Relaxed point defects in Sr2ZnS3 (Pnma)

Each is one defect in a periodic cell, named by the atoms that it adds and removes. Nearby atoms may have rearranged, and its site needn't be the most stable one. Unless it was free, the lattice is the bulk crystal's, which may come from another functional.

Au in place of one Zn atom (AuS48Sr32Zn15, charge +3), relaxed in HSE06:
96
Lattice="8.4805 -8.1443 0 8.4805 8.1443 0 0 0 16.4377" pbc="T T T"
Sr 6.468 -5.099 0.666
Sr 6.456 -1.016 0.671
Sr 14.949 -1.004 0.663
Sr 6.458 3.047 0.665
S 9.575 -5.072 1.187
S 9.561 -1.006 1.191
S 9.55 3.034 1.192
S 9.556 7.11 1.18
S 4.322 -3.078 1.629
S 12.823 -3.033 1.624
S 4.301 1.011 1.64
S 12.821 1.016 1.638
Zn 11.683 -5.051 2.191
Zn 3.168 -1.065 2.19
Zn 11.653 -1.011 2.221
Zn 11.638 3.028 2.223
Sr 9.2 -7.133 3.408
Sr 9.146 -3.043 3.506
Sr 9.152 1.005 3.513
Sr 9.137 5.055 3.51
S 6.911 -1.034 3.704
S 6.904 3.034 3.701
S 6.998 -5.154 3.773
S 15.476 -0.976 3.775
S 11.167 -5.1 4.481
S 2.676 -1.032 4.482
S 11.172 -1.04 4.516
S 11.169 3.05 4.521
Sr 4.919 -3.085 4.616
Sr 13.4 -3.048 4.618
Sr 4.897 0.999 4.646
Sr 13.377 1.008 4.665
Zn 7.359 -1.017 5.971
Zn 7.341 2.989 5.97
Zn 7.368 -5.026 6.051
Zn 7.328 7.016 6.056
S 8.528 -3.016 6.579
S 8.535 1 6.561
S 8.505 5.019 6.578
S 8.497 -7.14 6.874
S 5.275 -5.062 7.029
S 13.73 -1.056 7.036
S 5.252 -0.941 7.066
S 5.243 2.956 7.069
Sr 10.731 -4.857 7.321
Sr 2.235 -1.262 7.315
Sr 10.641 -0.985 7.531
Sr 10.64 3.013 7.531
Sr 6.546 1.014 8.849
Sr 6.249 -2.994 8.866
Sr 14.398 1.014 8.933
Sr 6.246 5.019 8.863
Au 9.094 -7.123 9.199
S 11.697 -3.07 9.397
S 3.199 -3.033 9.394
S 11.594 1.018 9.43
S 8.407 -4.92 9.744
S 8.374 6.975 9.74
S 8.442 -1.011 9.862
S 8.442 3.057 9.864
Zn 9.646 -2.968 10.444
Zn 9.617 5.052 10.44
Zn 9.544 1.025 10.499
S 2.271 1.026 10.789
Sr 12.072 -0.964 11.807
S 5.636 1.023 11.811
Sr 12.061 3.025 11.8
S 5.855 -3.111 11.92
Sr 3.665 -1.245 11.916
S 14.311 1.037 11.902
Sr 3.668 3.297 11.922
S 5.86 5.171 11.916
S 10.028 -3.005 12.742
S 1.55 1.027 12.689
S 10.019 5.066 12.737
S 10.035 1.027 12.762
Sr 7.816 -5.044 12.915
Sr 7.808 -1 12.912
Sr 7.805 3.052 12.914
Sr 7.81 7.107 12.919
Zn 5.321 1.035 14.167
Zn 13.88 1.057 14.207
Zn 5.376 -3.059 14.256
Zn 5.391 5.161 14.253
S 4.211 -1.023 14.819
S 12.728 -0.972 14.807
S 4.227 3.093 14.816
S 12.719 3.053 14.807
S 7.553 -7.117 15.169
S 7.397 1.017 15.187
S 7.455 -3.051 15.254
S 7.462 5.093 15.256
Sr 10.561 -3.027 15.775
Sr 10.572 1.021 15.775
Sr 10.553 5.061 15.776
Sr 2.175 1.024 15.886

Au in place of one Zn atom (AuS48Sr32Zn15, charge +2, atomic moments summing to 0.7 μB), relaxed in HSE06:
96
Lattice="8.4805 -8.1443 0 8.4805 8.1443 0 0 0 16.4377" pbc="T T T"
Sr 6.472 -5.102 0.659
Sr 6.451 -1.017 0.681
Sr 14.952 -1.002 0.656
Sr 6.453 3.051 0.676
S 9.574 -5.08 1.197
S 1.075 -1.025 1.19
S 9.561 -1.009 1.198
S 9.553 3.039 1.201
S 4.32 -3.074 1.635
S 12.817 -3.033 1.63
S 4.301 1.013 1.648
S 12.822 1.018 1.642
Zn 11.679 -5.056 2.202
Zn 3.167 -1.058 2.202
Zn 11.655 -1.01 2.227
Zn 11.644 3.033 2.229
Sr 9.191 -7.133 3.464
Sr 9.146 -3.045 3.514
Sr 9.156 1.007 3.523
Sr 9.139 5.058 3.519
S 6.978 -5.138 3.745
S 6.914 -1.028 3.713
S 15.456 -0.993 3.748
S 6.905 3.031 3.71
S 11.176 -5.09 4.491
S 2.685 -1.04 4.493
S 11.17 -1.036 4.521
S 11.169 3.049 4.525
Sr 4.92 -3.085 4.636
Sr 13.4 -3.046 4.636
Sr 4.894 1 4.664
Sr 13.381 1.008 4.679
Zn 7.374 -5.051 6.032
Zn 7.362 -1.023 5.987
Zn 7.344 2.995 5.985
Zn 7.337 7.031 6.038
S 8.529 -3.027 6.574
S 8.536 1.001 6.567
S 8.509 5.025 6.574
S 8.518 -7.147 6.718
S 5.282 -5.069 7.027
S 13.739 -1.049 7.035
S 5.258 -0.939 7.076
S 5.25 2.959 7.081
Sr 10.724 -4.874 7.355
Sr 2.227 -1.245 7.351
Sr 10.648 3.012 7.549
Sr 10.648 -0.983 7.552
Sr 6.244 -3.003 8.892
Sr 6.542 1.013 8.875
Sr 6.241 5.035 8.892
Au 9.207 -7.126 9.028
Sr 14.499 1.016 8.95
S 11.662 -3.069 9.416
S 3.178 -3.038 9.411
S 11.626 1.02 9.433
S 8.291 -4.923 9.802
S 8.277 6.966 9.8
S 8.45 -1 9.871
S 8.447 3.047 9.869
Zn 9.575 -3.03 10.439
Zn 9.569 5.092 10.436
Zn 9.562 1.03 10.494
S 2.442 1.027 10.586
Sr 12.05 -0.985 11.798
Sr 12.047 3.041 11.796
S 5.831 -3.093 11.949
Sr 3.652 -1.209 11.919
S 5.712 1.026 11.854
S 14.267 1.034 11.916
Sr 3.654 3.264 11.923
S 5.835 5.154 11.945
S 1.605 1.028 12.476
S 10.022 -3.014 12.748
S 10.019 5.071 12.745
S 10.039 1.028 12.769
Sr 7.818 -5.063 12.85
Sr 7.812 -1.001 12.917
Sr 7.81 3.055 12.918
Sr 7.816 7.123 12.851
Zn 5.334 1.04 14.184
Zn 13.871 1.056 14.211
Zn 5.367 -3.057 14.268
Zn 5.383 5.158 14.265
S 4.202 -1.012 14.836
S 12.717 -0.972 14.825
S 4.215 3.085 14.833
S 12.71 3.053 14.827
S 7.565 -7.119 15.141
S 7.407 1.018 15.218
S 7.449 -3.05 15.264
S 7.457 5.092 15.265
Sr 10.547 -3.032 15.773
Sr 10.569 1.022 15.781
Sr 10.542 5.069 15.775
Sr 2.157 1.024 15.867

Au in place of one Zn atom (AuS48Sr32Zn15, charge +1, atomic moments summing to 1.4 μB), relaxed in HSE06:
96
Lattice="8.4805 -8.1443 0 8.4805 8.1443 0 0 0 16.4377" pbc="T T T"
Sr 6.435 -5.088 0.674
Sr 6.422 -1.015 0.678
Sr 14.914 -1.018 0.671
Sr 6.422 3.045 0.675
S 9.548 -5.082 1.209
S 9.547 -1.014 1.196
S 9.545 3.045 1.196
S 9.543 7.113 1.206
S 4.299 -3.07 1.637
S 12.783 -3.067 1.634
S 4.287 1.002 1.647
S 12.788 1.004 1.637
Zn 11.637 -5.099 2.24
Zn 3.146 -1.057 2.239
Zn 11.635 -1.038 2.231
Zn 11.632 3.028 2.231
Sr 9.144 -3.059 3.542
Sr 9.15 1.004 3.532
Sr 9.14 5.068 3.542
Sr 9.146 -7.139 3.55
S 6.931 -5.105 3.711
S 6.917 -1.03 3.713
S 15.409 -1.031 3.709
S 6.915 3.032 3.71
S 11.167 -5.099 4.528
S 2.683 -1.04 4.528
S 11.171 -1.032 4.524
S 11.169 3.039 4.523
Sr 4.906 -3.072 4.68
Sr 13.387 -3.065 4.677
Sr 4.893 1.001 4.686
Sr 13.386 1.006 4.677
Zn 7.386 -5.113 5.997
Zn 15.863 -1.051 5.995
Zn 7.383 -1.036 5.994
Zn 7.375 3.014 5.991
S 8.524 -7.144 6.614
S 8.521 -3.058 6.596
S 8.543 1.001 6.58
S 8.514 5.057 6.593
S 5.304 -5.074 7.038
S 13.781 -1.039 7.034
S 5.292 -0.982 7.057
S 5.289 3.002 7.055
Sr 10.654 -5.055 7.497
Sr 2.17 -1.065 7.498
Sr 10.67 -1.009 7.539
Sr 10.669 3.044 7.537
Sr 6.268 -3.014 8.891
Sr 6.443 1.013 8.878
Sr 14.697 1.018 8.863
Sr 6.261 5.048 8.885
S 11.679 -3.048 9.394
S 3.117 1.017 9.391
S 11.675 1.025 9.411
S 11.655 5.088 9.406
S 8.449 -4.932 9.847
S 8.421 6.992 9.843
S 8.456 -0.982 9.859
S 8.434 3.039 9.854
Au 9.284 -7.118 10.287
Zn 9.626 -2.946 10.466
Zn 9.605 1.048 10.466
Zn 9.577 5.015 10.465
Sr 3.572 -1.038 11.732
Sr 3.576 3.091 11.731
Sr 12.092 -0.989 11.771
Sr 12.089 3.064 11.769
S 5.811 -3.03 11.914
S 5.766 1.027 11.877
S 14.323 1.04 11.908
S 5.803 5.096 11.916
S 1.547 1.029 12.65
S 10.058 -3.023 12.749
S 10.057 1.039 12.75
S 10.041 5.09 12.745
Sr 7.814 -5.036 12.923
Sr 7.824 -0.989 12.906
Sr 7.812 3.052 12.914
Sr 7.801 7.102 12.929
Zn 5.336 -3.013 14.211
Zn 5.316 1.035 14.185
Zn 13.851 1.057 14.208
Zn 5.324 5.099 14.212
S 4.152 -0.994 14.775
S 12.704 -0.99 14.8
S 4.153 3.055 14.773
S 12.7 3.07 14.804
S 7.478 -7.118 15.226
S 7.418 -3.034 15.249
S 7.394 1.02 15.23
S 7.408 5.078 15.253
Sr 10.55 -3.041 15.78
Sr 10.561 1.02 15.772
Sr 10.544 5.083 15.776
Sr 2.099 1.019 15.859

Au in place of one Zn atom (AuS48Sr32Zn15, atomic moments summing to 0.7 μB), relaxed in HSE06:
96
Lattice="8.4805 -8.1443 0 8.4805 8.1443 0 0 0 16.4377" pbc="T T T"
Sr 6.437 -5.104 0.669
Sr 6.429 -1.025 0.676
Sr 14.916 -1.016 0.669
Sr 6.429 3.047 0.676
S 9.554 -5.093 1.198
S 9.554 -1.025 1.187
S 9.552 3.046 1.189
S 9.553 7.113 1.196
S 4.307 -3.072 1.641
S 12.788 -3.068 1.641
S 12.787 1.003 1.636
S 4.296 1 1.651
Zn 11.638 -5.103 2.24
Zn 3.152 -1.051 2.242
Zn 11.639 -1.038 2.229
Zn 11.637 3.033 2.228
Sr 9.15 -7.142 3.542
Sr 9.15 -3.067 3.539
Sr 9.15 1.003 3.533
Sr 9.148 5.066 3.54
S 6.931 -5.106 3.698
S 6.926 -1.033 3.704
S 15.413 -1.04 3.698
S 6.921 3.031 3.704
S 11.168 -5.105 4.532
S 2.684 -1.041 4.533
S 11.17 -1.032 4.52
S 11.173 3.033 4.52
Sr 4.91 -3.071 4.691
Sr 13.387 -3.069 4.692
Sr 4.901 0.998 4.696
Sr 13.395 1 4.689
Zn 7.386 -5.108 5.992
Zn 15.858 -1.055 5.993
Zn 7.387 -1.033 5.996
Zn 7.381 3.016 5.994
S 8.537 -7.147 6.576
S 8.531 -3.06 6.572
S 8.548 0.999 6.582
S 8.524 5.057 6.572
S 5.295 -0.996 7.043
S 13.78 -1.026 7.032
S 5.293 3.009 7.044
S 13.785 3.046 7.032
Sr 10.671 -1.026 7.547
Sr 10.668 3.045 7.545
Sr 10.627 -5.089 7.559
Sr 2.145 -1.041 7.556
Sr 6.267 -3.035 8.892
Sr 6.377 1.007 8.902
Sr 14.833 1.01 8.892
Sr 6.261 5.064 8.889
S 11.655 -3.062 9.41
S 3.223 1.007 9.418
S 11.67 1.016 9.414
S 11.639 5.085 9.415
S 8.352 -4.973 9.806
S 8.34 7.002 9.802
S 8.439 -0.994 9.864
S 8.418 3.027 9.858
Au 9.485 -7.134 10.42
Zn 9.563 -3.026 10.44
Zn 9.537 5.061 10.441
Zn 9.59 1.033 10.458
Sr 3.579 -1.033 11.761
Sr 12.067 -1.011 11.754
Sr 3.58 3.072 11.761
Sr 12.064 3.059 11.754
S 5.799 -3.046 11.924
S 5.798 1.024 11.924
S 14.285 1.028 11.916
S 5.799 5.094 11.926
S 10.042 -3.043 12.736
S 10.034 5.091 12.733
S 1.64 1.021 12.774
S 10.049 1.025 12.752
Sr 7.836 -5.083 12.874
Sr 7.821 -1.007 12.908
Sr 7.819 3.052 12.911
Sr 7.83 7.13 12.876
Zn 5.341 -3.042 14.215
Zn 5.337 1.031 14.212
Zn 13.834 1.037 14.208
Zn 5.343 5.113 14.216
S 4.195 -1.017 14.812
S 12.681 -1.004 14.806
S 4.201 3.066 14.809
S 12.683 3.058 14.803
S 7.457 -7.129 15.223
S 7.429 -3.061 15.248
S 7.429 5.092 15.249
S 7.423 1.014 15.255
Sr 10.548 -3.063 15.766
Sr 2.106 1.018 15.818
Sr 10.553 1.019 15.768
Sr 10.546 5.081 15.766

Au in place of one Zn atom (AuS48Sr32Zn15, charge -1), relaxed in HSE06:
96
Lattice="8.4805 -8.1443 0 8.4805 8.1443 0 0 0 16.4377" pbc="T T T"
Sr 6.425 -5.095 0.669
Sr 6.426 -1.034 0.669
Sr 14.905 -1.026 0.671
Sr 6.426 3.056 0.669
S 9.551 -5.093 1.202
S 9.56 -1.03 1.18
S 9.56 3.05 1.183
S 9.552 7.112 1.201
S 4.303 -3.069 1.648
S 12.782 -3.071 1.649
S 12.787 1.002 1.642
S 4.305 1.001 1.655
Zn 11.635 -5.112 2.244
Zn 3.155 -1.041 2.246
Zn 11.639 -1.039 2.227
Zn 11.641 3.034 2.227
Sr 9.155 -7.143 3.543
Sr 9.156 -3.07 3.536
Sr 9.158 1.003 3.525
Sr 9.156 5.073 3.536
S 6.932 -5.106 3.699
S 6.938 -1.031 3.683
S 15.411 -1.039 3.699
S 6.936 3.034 3.682
S 11.169 -5.108 4.535
S 2.689 -1.037 4.536
S 11.177 -1.032 4.518
S 11.18 3.035 4.518
Sr 4.916 -3.066 4.698
Sr 13.392 -3.075 4.697
Sr 4.91 1.002 4.701
Sr 13.402 1.002 4.701
Zn 7.398 -5.095 5.997
Zn 7.408 -1.04 5.98
Zn 7.407 3.042 5.98
Zn 7.387 7.087 5.998
S 8.534 -7.144 6.558
S 8.56 -3.061 6.558
S 8.554 1.004 6.557
S 8.558 5.069 6.558
S 5.325 -1.034 7
S 13.791 -1.016 7.039
S 13.797 3.036 7.038
S 5.324 3.051 6.999
Sr 10.67 -1.022 7.546
Sr 10.669 3.042 7.545
Sr 10.632 -5.139 7.629
Sr 2.151 -0.989 7.628
Sr 6.271 -3.042 8.903
Sr 6.29 1.009 8.882
Sr 14.895 1.013 8.914
Sr 6.266 5.066 8.9
S 11.654 -3.05 9.411
S 3.339 1.008 9.363
S 11.661 1.015 9.411
S 11.637 5.07 9.418
S 8.362 -4.961 9.812
S 8.401 3.017 9.849
S 8.35 6.989 9.807
S 8.42 -0.991 9.853
Au 9.501 -7.133 10.422
Zn 9.555 -3.019 10.436
Zn 9.574 1.026 10.446
Zn 9.524 5.049 10.436
Sr 3.528 -0.967 11.742
Sr 3.53 3.003 11.745
Sr 12.059 -1.019 11.752
Sr 12.057 3.063 11.753
S 5.777 -3.036 11.927
S 5.806 1.022 11.947
S 14.256 1.025 11.924
S 5.778 5.082 11.927
S 10.039 -3.04 12.733
S 10.033 1.024 12.745
S 10.03 5.082 12.73
Sr 7.859 -5.117 12.842
Sr 7.856 7.162 12.845
Sr 7.807 -1.018 12.901
S 1.616 1.021 12.901
Sr 7.805 3.059 12.905
Zn 5.337 -3.045 14.21
Zn 5.33 1.029 14.223
Zn 13.81 1.03 14.215
Zn 5.342 5.112 14.21
S 4.208 -1.022 14.835
S 12.658 -1.015 14.811
S 4.213 3.07 14.833
S 12.66 3.062 14.808
S 7.428 -3.069 15.246
S 7.43 5.099 15.249
S 7.427 1.013 15.265
S 15.878 1.014 15.261
Sr 10.542 -3.073 15.752
Sr 2.082 1.016 15.795
Sr 10.543 1.017 15.759
Sr 10.541 5.093 15.751
